Relaxed structures from a DFT study of C on Ga's site at the intrinsic stacking fault on (111) in GaAs (F-43m)

They can include metastable forms, forms that only their symmetry keeps from distorting, and reference structures, such as a clean host or a free molecule. Many lattices were held, and may come from another functional. Learned potentials proposed many of the starting structures, and made any amorphous part.

A periodic cell with the fault and a point defect at one site (96 As, 1 C and 95 Ga atoms, charge +1), relaxed in r2SCAN:
192
Lattice="12.0318 -6.9465 0 0 13.8931 0 0 0 26.2312" pbc="T T T"
As 6.018 -3.474 2.445
As 10.02 -3.47 2.43
As -0.001 0 2.433
As 4.011 0 2.433
As 8.022 -0.001 2.445
As 2.005 3.474 2.434
As 6.022 3.477 2.43
As 10.024 3.473 2.445
As 0 6.949 2.445
As 4.01 6.949 2.445
As 8.019 6.945 2.445
As 2.005 10.412 2.43
Ga 12.025 -4.627 3.239
Ga 4.017 2.319 3.239
Ga 2.005 12.728 3.238
Ga 8.024 -4.634 3.265
Ga 6.015 -1.157 3.257
Ga 10.031 -1.159 3.265
Ga 8.018 2.313 3.265
Ga 2.005 5.788 3.257
Ga 6.012 5.788 3.265
Ga 10.028 5.79 3.257
Ga -0.001 9.267 3.265
Ga 4.011 9.267 3.265
As 12.022 -4.626 5.699
As 6.016 -1.158 5.72
As 10.035 -1.161 5.732
As 4.02 2.321 5.699
As 8.014 2.31 5.732
As 12.03 2.325 5.732
As 2.005 5.789 5.72
As 6.007 5.785 5.732
As 10.026 5.789 5.72
As 4.012 9.271 5.732
As 8.028 9.256 5.732
As 2.005 12.725 5.698
Ga 10.04 -5.796 6.549
Ga 4.011 -2.3 6.549
Ga 8.023 -2.316 6.534
Ga 2.005 1.158 6.45
Ga 6.003 1.15 6.549
Ga 10.026 1.158 6.545
Ga 0.013 4.624 6.549
Ga 3.997 4.624 6.549
Ga 8.02 4.63 6.534
Ga 2.006 8.106 6.534
Ga 6.016 8.104 6.545
Ga 0 11.593 6.549
As 2.005 1.158 8.903
As 10.053 -5.796 9.023
As 4.004 -2.289 9.022
As 8.016 -2.312 8.992
As 5.989 1.15 9.023
As 10.026 1.158 9.009
As 0.02 4.612 9.022
As 3.99 4.612 9.023
As 8.026 4.634 8.992
As 2.006 8.098 8.992
As 6.016 8.104 9.009
As 0.007 11.604 9.022
Ga 6.01 -3.463 9.819
Ga 10.022 -3.47 9.803
Ga 0.069 0.04 9.847
Ga 3.942 0.04 9.848
Ga 8.009 0.001 9.82
Ga 2.005 3.394 9.848
Ga 6.021 3.476 9.804
Ga 10.034 3.483 9.819
Ga 0.005 6.936 9.819
Ga 4.006 6.936 9.82
Ga 8.033 6.948 9.819
Ga 2.006 10.414 9.803
As 9.992 -3.453 12.269
As 5.962 -3.425 12.287
As 7.951 0.022 12.287
As 6.05 3.493 12.27
As 10.081 3.522 12.287
As 0.015 6.876 12.287
As 3.995 6.875 12.287
As 8.091 6.969 12.287
As 2.006 10.38 12.269
As 0.285 0.164 12.383
As 3.727 0.163 12.383
As 2.005 3.147 12.383
Ga 10.108 -5.734 13.13
Ga 12.024 -2.413 13.131
Ga 7.989 -2.298 13.12
C 2.004 1.158 13.082
Ga 5.934 1.212 13.131
Ga 10.025 1.157 13.105
Ga 4.017 4.533 13.132
Ga 8.053 4.649 13.119
Ga 2.004 8.067 13.12
Ga 6.015 8.103 13.105
Ga 0.088 11.62 13.13
Ga 3.922 11.62 13.131
As 2.006 1.158 15.22
As 10.017 -5.778 15.578
As 8.02 -2.315 15.579
As 12.018 -2.312 15.579
As 6.027 1.168 15.579
As 10.027 1.158 15.566
As 4.026 4.635 15.579
As 8.023 4.631 15.579
As 2.006 8.103 15.579
As 6.017 8.104 15.566
As 0.005 11.563 15.578
As 4.007 11.563 15.578
Ga 0.014 0.007 16.289
Ga 4 0.007 16.29
Ga 2.006 3.46 16.291
Ga 10.021 -3.47 16.414
Ga 8.03 -0.003 16.398
Ga 12.03 0.009 16.398
Ga 6.022 3.476 16.414
Ga 10.021 3.467 16.397
Ga 8.014 6.944 16.397
Ga 4.013 6.956 16.398
Ga 2.006 10.413 16.414
Ga 6.023 10.414 16.398
As 0.033 0.019 18.768
As 3.977 0.019 18.769
As 8.018 0.005 18.845
As 12.027 -0.006 18.844
As 2.005 3.434 18.769
As 10.033 3.472 18.844
As 4.014 6.941 18.845
As 8.024 6.952 18.844
As 6.009 10.418 18.844
As 10.023 -3.472 18.858
As 6.02 3.475 18.858
As 2.005 10.415 18.858
Ga 2.005 -1.152 19.645
Ga 5.993 -1.145 19.622
Ga 0.006 2.312 19.645
Ga 4.006 2.312 19.645
Ga 2.005 5.762 19.622
Ga 10.049 5.802 19.622
Ga 8.017 -4.628 19.671
Ga 10.021 -1.156 19.671
Ga 8.027 2.319 19.671
Ga 6.022 5.791 19.671
Ga 0.001 9.256 19.671
Ga 4.01 9.256 19.671
As 8.018 -4.629 22.122
As 2.005 -1.153 22.103
As 10.023 -1.156 22.122
As 6.001 -1.149 22.087
As 0.004 2.313 22.103
As 4.007 2.313 22.103
As 8.024 2.317 22.122
As 2.005 5.771 22.088
As 6.019 5.79 22.122
As 10.041 5.797 22.087
As 0 9.258 22.122
As 4.011 9.258 22.122
Ga 10.029 -5.788 22.929
Ga 4.008 -2.314 22.929
Ga 8.008 -2.308 22.924
Ga 2.006 1.158 22.932
Ga 6.013 1.159 22.929
Ga 10.027 1.158 22.945
Ga 0.001 4.628 22.929
Ga 4.01 4.628 22.929
Ga 8.035 4.639 22.924
Ga 2.005 8.089 22.924
Ga 6.016 8.104 22.945
Ga 0.003 11.579 22.929
As 10.026 -5.788 25.387
As 4.01 -2.316 25.388
As 8.012 -2.31 25.384
As 2.005 1.158 25.389
As 6.016 1.158 25.387
As 10.026 1.158 25.4
As -0.001 4.631 25.388
As 4.011 4.631 25.388
As 8.029 4.636 25.384
As 2.005 8.094 25.384
As 6.016 8.104 25.4
As 0 11.577 25.387
Ga 6.015 -3.472 26.214
Ga 10.021 -3.47 26.2
Ga 0 0 26.206
Ga 4.011 0 26.206
Ga 8.02 0.001 26.215
Ga 2.005 3.474 26.206
Ga 6.022 3.477 26.2
Ga 10.028 3.474 26.214
Ga 0 6.945 26.215
Ga 4.011 6.945 26.215
Ga 8.023 6.947 26.214
Ga 2.005 10.413 26.2

A periodic cell with the fault and a point defect at one site (96 As, 1 C and 95 Ga atoms, charge +1), relaxed in r2SCAN:
192
Lattice="12.0318 -6.9465 0 0 13.8931 0 0 0 26.2312" pbc="T T T"
As 10.026 -3.467 2.444
As 0 0 2.432
As 4.016 -0.002 2.444
As 8.021 0 2.436
As 2.006 3.479 2.444
As 10.022 3.47 2.444
As 4.011 6.947 2.436
As 8.016 6.945 2.444
As 2.01 10.417 2.444
As 6.037 -3.485 2.462
As 5.995 3.461 2.462
As 0 6.971 2.462
Ga 2.007 -1.158 3.237
Ga 0 2.318 3.237
Ga 10.025 5.788 3.237
Ga 8.048 -4.646 3.294
Ga 6.024 -1.164 3.258
Ga 10.029 -1.148 3.258
Ga 3.985 2.301 3.295
Ga 8.012 2.312 3.258
Ga 2.004 5.799 3.258
Ga 6.009 5.783 3.258
Ga 0 9.293 3.294
Ga 4.02 9.259 3.258
As 2.016 -1.163 5.7
As 6.03 -1.166 5.719
As 10.027 -1.142 5.719
As 0 2.328 5.7
As 8.007 2.308 5.719
As 2.005 5.805 5.719
As 6.002 5.781 5.719
As 10.016 5.783 5.7
As 4.025 9.255 5.719
As 8.068 -4.658 5.779
As 3.965 2.289 5.779
As 0 9.316 5.779
Ga 4.023 -2.322 6.518
Ga 8.038 -2.323 6.543
Ga 6.001 1.148 6.544
Ga 10.026 1.176 6.543
Ga 0.001 4.645 6.518
Ga 3.995 4.624 6.544
Ga 8.009 4.624 6.518
Ga 2.007 8.123 6.543
Ga 6.031 8.095 6.543
Ga 10.103 -5.832 6.572
Ga 1.93 1.114 6.573
Ga 0 11.666 6.572
As 8.075 -2.358 8.997
As 4.04 -2.333 8.972
As 5.952 1.132 8.997
As 10.037 1.226 8.997
As 3.956 4.588 8.997
As 7.992 4.614 8.972
As 0 4.664 8.972
As 6.081 8.079 8.997
As 1.996 8.172 8.997
As 10.306 -5.951 9.096
As 1.726 0.996 9.097
As 0 11.9 9.096
Ga 6.047 -3.491 9.816
Ga 10.112 -3.517 9.837
Ga 3.931 -0.052 9.838
C 0.001 0.001 9.797
Ga 8.022 0 9.821
Ga 1.921 3.43 9.838
Ga 5.986 3.456 9.817
Ga 10.023 3.569 9.837
Ga 4.011 6.947 9.821
Ga 8.103 6.895 9.837
Ga 0.001 6.982 9.816
Ga 2.01 10.515 9.837
As 0 0 11.938
As 6.015 -3.473 12.277
As 10.029 -3.459 12.284
As 4.023 -0.01 12.284
As 8.021 -0.001 12.282
As 2.003 3.488 12.284
As 6.017 3.473 12.277
As 10.012 3.467 12.284
As 0 6.945 12.277
As 4.01 6.946 12.282
As 8.009 6.937 12.284
As 2.02 10.413 12.284
Ga 10.035 -5.795 13.004
Ga 1.996 1.152 13.004
Ga 0 11.587 13.004
Ga 4.016 -2.319 13.121
Ga 8.01 -2.313 13.112
Ga 10.029 1.146 13.112
Ga 6.024 1.165 13.112
Ga 0 4.637 13.121
Ga 4.021 4.633 13.112
Ga 8.015 4.627 13.121
Ga 2.002 8.093 13.112
Ga 6.007 8.111 13.112
As 10.057 -5.806 15.496
As 1.976 1.14 15.496
As 0.001 11.612 15.496
As 4.018 -2.32 15.575
As 8.025 -2.318 15.571
As 6.013 1.156 15.571
As 10.027 1.161 15.571
As 0.001 4.638 15.575
As 4.008 4.629 15.571
As 8.015 4.627 15.575
As 2.006 8.108 15.571
As 6.02 8.102 15.571
Ga 6.023 -3.477 16.398
Ga 10.033 -3.491 16.364
Ga 0.001 0 16.389
Ga 3.993 0.003 16.364
Ga 8.022 0 16.395
Ga 2 3.455 16.364
Ga 6.011 3.47 16.398
Ga 10.04 3.487 16.364
Ga 4.011 6.946 16.395
Ga 8.04 6.95 16.364
Ga 0.001 6.953 16.398
Ga 1.994 10.434 16.364
As 6.016 -3.474 18.846
As 10.027 -3.485 18.824
As 0 0 18.84
As 4.001 0.005 18.824
As 8.021 -0.001 18.846
As 2.005 3.462 18.824
As 6.017 3.473 18.847
As 10.036 3.478 18.824
As 0 6.945 18.846
As 4.011 6.946 18.846
As 8.031 6.951 18.824
As 1.996 10.425 18.824
Ga 8.024 -4.633 19.659
Ga 2.006 -1.159 19.659
Ga 6.008 -1.154 19.654
Ga 10.027 -1.167 19.654
Ga 0.001 2.316 19.659
Ga 4.009 2.314 19.659
Ga 8.029 2.32 19.654
Ga 2.006 5.779 19.654
Ga 6.024 5.793 19.654
Ga 10.026 5.788 19.659
Ga 0 9.264 19.659
Ga 4.003 9.266 19.654
As 8.022 -4.631 22.115
As 2.007 -1.159 22.118
As 6.012 -1.156 22.113
As 10.027 -1.163 22.113
As 0 2.317 22.118
As 4.011 2.315 22.115
As 8.025 2.318 22.113
As 2.005 5.784 22.113
As 6.021 5.79 22.113
As 10.026 5.788 22.118
As 0 9.262 22.115
As 4.007 9.264 22.113
Ga 10.026 -5.789 22.935
Ga 4.012 -2.316 22.943
Ga 8.019 -2.315 22.931
Ga 2.006 1.158 22.935
Ga 6.018 1.16 22.931
Ga 10.028 1.155 22.931
Ga 0.001 4.632 22.943
Ga 4.014 4.631 22.931
Ga 8.021 4.63 22.943
Ga 2.005 8.102 22.931
Ga 6.015 8.106 22.931
Ga 0.001 11.577 22.935
As 10.025 -5.788 25.394
As 4.016 -2.319 25.406
As 8.02 -2.315 25.391
As 2.007 1.159 25.394
As 6.017 1.159 25.392
As 10.027 1.157 25.391
As 0 4.637 25.406
As 4.012 4.631 25.392
As 8.016 4.628 25.406
As 2.005 8.103 25.391
As 6.015 8.105 25.391
As 0 11.576 25.394
Ga 6.026 -3.478 26.225
Ga 10.024 -3.472 26.212
Ga 0 0 26.203
Ga 4.014 0.002 26.212
Ga 8.022 0 26.207
Ga 2.008 3.475 26.212
Ga 6.007 3.468 26.225
Ga 10.027 3.47 26.212
Ga 4.011 6.947 26.207
Ga 8.019 6.948 26.212
Ga 0 6.957 26.224
Ga 2.006 10.417 26.212

A periodic cell with the fault and a point defect at one site (96 As, 1 C and 95 Ga atoms, charge +1), relaxed in r2SCAN:
192
Lattice="12.0318 -6.9465 0 0 13.8931 0 0 0 26.2312" pbc="T T T"
As 6.008 -3.469 2.427
As 10.027 -3.473 2.43
As 0 0 2.434
As 4.011 0 2.43
As 8.022 0 2.444
As 2.006 3.473 2.43
As 6.025 3.478 2.427
As 10.027 3.473 2.43
As 0.001 6.937 2.427
As 4.011 6.946 2.444
As 8.022 6.947 2.43
As 2.006 10.42 2.43
Ga 8.016 -4.628 3.243
Ga 2.007 -1.158 3.25
Ga 0.001 2.317 3.25
Ga 4.017 2.319 3.242
Ga 10.026 5.788 3.25
Ga 0.001 9.256 3.242
Ga 6.015 -1.157 3.258
Ga 10.028 -1.16 3.258
Ga 8.023 2.317 3.258
Ga 2.005 5.787 3.258
Ga 6.019 5.789 3.258
Ga 4.01 9.264 3.258
As 8.015 -4.627 5.704
As 2.008 -1.159 5.709
As 6.016 -1.16 5.721
As 10.029 -1.157 5.721
As 0 2.317 5.709
As 4.018 2.319 5.704
As 8.02 2.317 5.721
As 2.004 5.789 5.721
As 6.017 5.786 5.721
As 10.025 5.788 5.709
As 0.001 9.254 5.704
As 4.013 9.263 5.721
Ga 10.021 -5.785 6.511
Ga 4.009 -2.314 6.541
Ga 8.026 -2.316 6.538
Ga 2.013 1.162 6.511
Ga 6.014 1.155 6.538
Ga 10.026 1.161 6.538
Ga 0.001 4.628 6.541
Ga 4.008 4.63 6.538
Ga 8.025 4.632 6.541
Ga 2.007 8.108 6.538
Ga 6.019 8.102 6.538
Ga 0.001 11.57 6.511
As 10.019 -5.785 8.97
As 4.007 -2.314 9.005
As 8.028 -2.319 9.002
As 2.013 1.162 8.969
As 6.01 1.153 9.002
As 10.026 1.165 9.002
As 0 4.627 9.006
As 4.004 4.628 9.002
As 8.025 4.633 9.006
As 2.007 8.111 9.001
As 6.022 8.099 9.002
As 0 11.568 8.969
Ga 0.001 0 9.732
Ga 6.018 -3.474 9.813
Ga 10.031 -3.486 9.83
Ga 3.998 0.003 9.83
Ga 8.022 0 9.821
Ga 2.002 3.46 9.83
Ga 6.015 3.472 9.813
Ga 10.036 3.483 9.83
Ga 0.001 6.948 9.813
Ga 4.011 6.946 9.821
Ga 8.035 6.949 9.83
Ga 1.997 10.429 9.83
As 0 0 12.198
As 6.018 -3.475 12.284
As 10.032 -3.502 12.317
As 3.984 0.008 12.317
As 8.021 -0.001 12.297
As 2 3.444 12.317
As 6.014 3.472 12.284
As 10.048 3.492 12.317
As 0 6.948 12.284
As 4.01 6.946 12.297
As 8.048 6.955 12.318
As 1.984 10.438 12.317
Ga 10.095 -5.83 13.146
Ga 8.025 -2.325 13.111
Ga 1.936 1.117 13.145
Ga 6.005 1.157 13.111
Ga 10.032 1.166 13.111
Ga 0 4.633 13.103
Ga 4.005 4.621 13.111
Ga 8.019 4.629 13.103
Ga 1.999 8.112 13.111
Ga 6.026 8.104 13.111
Ga 4.013 11.575 13.103
Ga 0 11.657 13.145
As 8.071 -2.361 15.578
As 4.04 -2.333 15.571
As 5.951 1.137 15.577
As 10.042 1.224 15.578
As 3.961 4.584 15.578
As 7.992 4.614 15.571
As 0 4.664 15.571
As 6.082 8.084 15.578
As 1.991 8.17 15.577
As 10.307 -5.951 15.681
As 1.726 0.995 15.68
As 0.001 11.901 15.68
Ga 6.047 -3.49 16.405
Ga 10.105 -3.519 16.418
C 0.001 0.001 16.387
Ga 3.933 -0.045 16.418
Ga 8.022 0 16.391
Ga 1.927 3.427 16.418
Ga 5.986 3.456 16.405
Ga 10.028 3.564 16.418
Ga 4.012 6.946 16.391
Ga 8.101 6.901 16.419
Ga 0.001 6.981 16.405
Ga 2.005 10.51 16.418
As 0 0 18.499
As 8.021 0 18.84
As 4.011 6.946 18.84
As 6.021 -3.476 18.852
As 10.019 -3.466 18.853
As 4.021 0.002 18.853
As 2.013 3.481 18.853
As 6.011 3.47 18.852
As 10.024 3.463 18.853
As 8.01 6.949 18.853
As 0 6.952 18.852
As 2.008 10.409 18.853
Ga 1.993 -1.151 19.567
Ga 0 2.301 19.567
Ga 10.039 5.796 19.567
Ga 8.02 -4.63 19.678
Ga 6.026 -1.164 19.67
Ga 10.027 -1.146 19.671
Ga 4.012 2.316 19.678
Ga 8.011 2.309 19.671
Ga 2.006 5.8 19.671
Ga 6.005 5.783 19.671
Ga 0 9.261 19.678
Ga 4.021 9.256 19.67
As 1.971 -1.137 22.045
As 0 2.275 22.045
As 10.061 5.809 22.046
As 8.021 -4.631 22.125
As 6.015 -1.154 22.118
As 10.024 -1.161 22.118
As 4.011 2.316 22.125
As 8.026 2.314 22.118
As 2.009 5.785 22.118
As 6.018 5.793 22.118
As 0 9.262 22.125
As 4.006 9.261 22.118
Ga 10.032 -5.792 22.922
Ga 3.988 -2.302 22.896
Ga 8.018 -2.315 22.943
Ga 2.001 1.155 22.922
Ga 6.019 1.161 22.943
Ga 10.029 1.154 22.943
Ga 0.001 4.604 22.896
Ga 4.015 4.631 22.943
Ga 8.045 4.644 22.896
Ga 2.004 8.101 22.943
Ga 6.014 8.108 22.943
Ga 0 11.584 22.922
As 10.031 -5.791 25.379
As 3.997 -2.307 25.361
As 8.019 -2.314 25.395
As 2.002 1.155 25.379
As 6.019 1.159 25.395
As 10.027 1.155 25.395
As 0 4.614 25.361
As 4.014 4.632 25.395
As 8.036 4.639 25.361
As 2.006 8.101 25.394
As 6.014 8.106 25.395
As 0 11.582 25.379
Ga 6.004 -3.466 26.198
Ga 10.028 -3.476 26.203
Ga 0.001 0 26.209
Ga 4.009 0.001 26.203
Ga 8.022 0 26.218
Ga 2.005 3.471 26.203
Ga 6.029 3.481 26.198
Ga 10.029 3.475 26.203
Ga 0.001 6.932 26.198
Ga 4.011 6.947 26.218
Ga 8.024 6.947 26.203
Ga 2.004 10.422 26.203

A periodic cell with the fault and a point defect at one site (96 As, 1 C and 95 Ga atoms, charge +1), relaxed in r2SCAN:
192
Lattice="12.0318 -6.9465 0 0 13.8931 0 0 0 26.2312" pbc="T T T"
As 10.027 -3.473 2.441
As 0.034 0.019 2.364
As 3.977 0.019 2.365
As 8.02 0.003 2.436
As 12.03 -0.003 2.436
As 2.006 3.434 2.364
As 6.017 3.474 2.441
As 10.031 3.473 2.436
As 4.013 6.944 2.436
As 8.023 6.95 2.436
As 2.006 10.42 2.441
As 6.013 10.419 2.436
Ga 2.006 -1.151 3.239
Ga 5.994 -1.145 3.216
Ga 0.006 2.313 3.239
Ga 4.006 2.313 3.239
Ga 2.006 5.763 3.216
Ga 10.049 5.802 3.216
Ga 8.02 -4.628 3.26
Ga 10.024 -1.157 3.26
Ga 8.024 2.319 3.26
Ga 6.02 5.789 3.26
Ga 0.003 9.259 3.26
Ga 4.01 9.259 3.26
As 8.02 -4.63 5.712
As 2.006 -1.153 5.697
As 10.025 -1.156 5.712
As 6.002 -1.15 5.681
As 0.004 2.313 5.696
As 4.007 2.314 5.696
As 8.023 2.317 5.712
As 2.006 5.773 5.681
As 6.018 5.79 5.712
As 10.041 5.797 5.681
As 0 9.26 5.712
As 4.011 9.26 5.712
Ga 10.03 -5.788 6.521
Ga 4.009 -2.313 6.521
Ga 8.011 -2.309 6.515
Ga 2.006 1.158 6.526
Ga 6.013 1.159 6.521
Ga 10.027 1.158 6.534
Ga 0.002 4.628 6.521
Ga 4.01 4.628 6.521
Ga 8.033 4.638 6.515
Ga 2.006 8.092 6.515
Ga 6.017 8.105 6.534
Ga 0.003 11.58 6.521
As 10.027 -5.79 8.978
As 4.011 -2.315 8.979
As 8.016 -2.312 8.974
As 2.006 1.158 8.982
As 6.016 1.157 8.979
As 10.027 1.158 8.99
As 0.001 4.631 8.978
As 4.01 4.631 8.978
As 8.027 4.634 8.974
As 2.006 8.098 8.974
As 6.016 8.104 8.99
As 0 11.578 8.978
Ga 6.017 -3.471 9.809
Ga 10.025 -3.472 9.797
Ga 0.001 0 9.805
Ga 4.012 0 9.806
Ga 8.02 -0.001 9.809
Ga 2.006 3.474 9.806
Ga 6.019 3.475 9.797
Ga 10.027 3.476 9.809
Ga 0.003 6.946 9.808
Ga 4.009 6.946 9.809
Ga 8.024 6.945 9.809
Ga 2.006 10.417 9.797
As 6.02 -3.471 12.282
As 10.027 -3.474 12.271
As 4.012 -0.001 12.277
As 8.021 -0.005 12.282
As 2.005 3.475 12.277
As 6.015 3.472 12.271
As 10.023 3.476 12.282
As 0.004 6.948 12.281
As 4.007 6.948 12.282
As 8.021 6.942 12.282
As 12.03 6.945 12.276
As 2.005 10.42 12.271
Ga 10.025 -5.788 13.101
Ga 8.029 -2.321 13.114
Ga 12.029 -2.316 13.101
Ga 2.005 1.157 13.094
Ga 6.017 1.159 13.102
Ga 10.026 1.157 13.1
Ga 4.012 4.63 13.101
Ga 8.012 4.626 13.115
Ga 2.005 8.113 13.115
Ga 6.016 8.104 13.1
Ga 0.001 11.575 13.101
Ga 4.009 11.575 13.102
As 4.016 -2.318 15.576
As 8.043 -2.328 15.594
As 2.006 1.158 15.566
As 6.021 1.155 15.576
As 10.027 1.157 15.571
As 0.001 4.636 15.576
As 4.011 4.636 15.576
As 8.001 4.619 15.595
As 12.027 4.628 15.576
As 2.006 8.129 15.594
As 6.016 8.104 15.571
As 10.022 8.101 15.576
Ga 6.026 -3.476 16.394
Ga 10.054 -3.489 16.428
Ga -0.001 -0.001 16.374
Ga 4.013 -0.001 16.374
Ga 8.029 -0.007 16.394
Ga 2.006 3.475 16.374
Ga 5.99 3.458 16.428
Ga 10.018 3.47 16.394
Ga 8.015 6.94 16.394
Ga 0.003 6.956 16.394
Ga 4.009 6.956 16.394
Ga 2.006 10.451 16.428
As 4.021 -0.006 18.836
As 2.005 3.485 18.836
As 12.021 6.94 18.836
As 6.03 -3.479 18.854
As 10.074 -3.5 18.911
As 8.033 -0.009 18.853
As 5.97 3.446 18.911
As 10.014 3.467 18.853
As 8.01 6.938 18.853
As 0.002 6.961 18.853
As 4.009 6.961 18.853
As 2.006 10.474 18.911
Ga 8.037 -4.641 19.674
Ga 6.028 -1.164 19.658
Ga 10.042 -1.166 19.674
Ga 2.006 -1.069 19.708
Ga 0.077 2.271 19.707
Ga 3.935 2.271 19.707
Ga 8.007 2.306 19.674
Ga 2.006 5.802 19.658
Ga 6.001 5.781 19.674
Ga 10.015 5.782 19.658
Ga 0 9.28 19.674
Ga 4.012 9.279 19.674
As 8.083 -4.654 22.128
As 6.04 -1.172 22.116
As 10.078 -1.199 22.128
As 7.96 2.292 22.129
As 5.965 5.747 22.129
As 2.006 5.817 22.115
As 10.002 5.774 22.115
As 0.011 9.327 22.129
As 4.001 9.327 22.129
As 2.006 -0.837 22.234
As 0.277 2.155 22.234
As 3.735 2.156 22.234
Ga 8.051 -2.332 22.945
C 2.007 1.159 22.941
Ga 10.027 1.158 22.945
Ga 7.993 4.614 22.946
Ga 2.006 8.137 22.945
Ga 6.017 8.104 22.945
Ga 10.106 -5.832 22.967
Ga 4.009 -2.226 22.967
Ga 5.938 1.115 22.967
Ga 0.077 4.584 22.967
Ga 3.934 4.585 22.967
Ga 0.003 11.668 22.967
As 2.006 1.158 25.053
As 8.025 -2.318 25.395
As 12.025 -2.307 25.402
As 6.028 1.16 25.403
As 10.027 1.157 25.394
As 4.018 4.64 25.402
As 8.018 4.629 25.396
As 12.028 4.62 25.402
As 2.005 8.109 25.396
As 6.016 8.104 25.394
As 10.016 8.106 25.402
As 4.015 11.567 25.402
Ga 0.012 0.007 26.117
Ga 4 0.007 26.118
Ga 2.006 3.46 26.118
Ga 6.028 -3.479 26.22
Ga 10.025 -3.472 26.224
Ga 8.032 -0.008 26.22
Ga 6.019 3.475 26.224
Ga 10.016 3.467 26.22
Ga 8.011 6.94 26.22
Ga 0.002 6.959 26.22
Ga 4.01 6.959 26.22
Ga 2.006 10.417 26.224
